Relaxed crystal structures

Rb2BaOsO6 (Fm-3m), relaxed in r2SCAN:
{"group": "Fm-3m", "cell": {"a": 8.904}, "sites": [["Rb", "8c", 0.25, 0.25, 0.25], ["Ba", "4a", 0, 0, 0], ["Os", "4b", 0.5, 0.5, 0.5], ["O", "24e", 0.2924, 0, 0]]}

Ba2LaBiO6 (Fm-3m), relaxed in PBEsol:
{"group": "Fm-3m", "cell": {"a": 8.797}, "sites": [["Ba", "8c", 0.25, 0.25, 0.25], ["La", "4a", 0, 0, 0], ["Bi", "4b", 0.5, 0.5, 0.5], ["O", "24e", 0.262, 0, 0]]}
